Relaxed point defects in HgCaO2 (R-3m)

Each is one defect in a periodic cell, named by the atoms that it adds and removes. Nearby atoms may have rearranged, and its site needn't be the most stable one. Unless it was free, the lattice is the bulk crystal's, which may come from another functional.

One O vacancy (Ca16Hg16O31), relaxed in r2SCAN:
63
Lattice="7.1496 -4.1278 -6.233 0 8.2557 -6.233 0 0 18.699" pbc="T T T"
Hg 5.381 -1.035 -6.233
Hg 1.794 5.178 -6.233
O 5.375 -1.032 -4.263
O 3.552 2.051 -4.262
O 1.794 5.171 -4.263
Ca 5.347 1.046 -3.13
Ca 3.579 4.107 -3.13
O 5.416 -3.127 -2.029
O 3.598 -0.014 -1.966
O 1.787 3.123 -1.966
O 5.372 3.102 -1.98
O 0 6.254 -2.029
Hg 5.39 -3.112 -0.051
Hg 0 6.224 -0.051
Hg 3.562 -0.015 -0.001
Hg 1.768 3.092 -0.001
Hg 5.364 3.097 -0.008
Hg 0 0 0.322
O 5.36 -3.095 1.917
O 0 6.189 1.917
O 3.568 -0.011 1.97
O 1.774 3.096 1.97
O 5.352 3.09 1.956
Ca 1.882 -1.086 3.145
Ca 5.382 -1.025 3.102
Ca 3.577 2.065 3.099
Ca 0 2.173 3.145
Ca 1.803 5.174 3.102
O 1.733 1.001 4.204
O 3.604 -2.081 4.27
O 5.338 1.018 4.267
O 3.551 4.114 4.267
O 0 4.161 4.27
Hg 3.605 -2.081 6.242
Hg 1.76 1.016 6.182
Hg 5.356 1.05 6.232
Hg 3.587 4.113 6.232
Hg 0 4.162 6.242
O 3.598 -2.077 8.204
O 1.79 1.033 8.15
O 5.356 1.043 8.203
O 3.582 4.117 8.203
O 0 4.154 8.204
Ca 0 0 9.327
Ca 3.571 -0.021 9.335
Ca 1.768 3.103 9.335
Ca 5.417 -3.128 9.42
Ca 5.268 3.041 9.378
Ca 0 6.255 9.42
O 1.778 -1.026 10.486
O 5.362 -1.005 10.5
O 3.546 2.047 10.503
O 0 2.053 10.486
O 1.811 5.146 10.5
Hg 1.786 -1.031 12.458
Hg 3.545 2.047 12.475
Hg 0 2.062 12.458
O 1.797 -1.038 14.422
O 0 2.075 14.422
Ca 3.572 -2.063 15.565
Ca 0 4.125 15.565
Ca 1.732 1 15.653
O 0 0 16.78
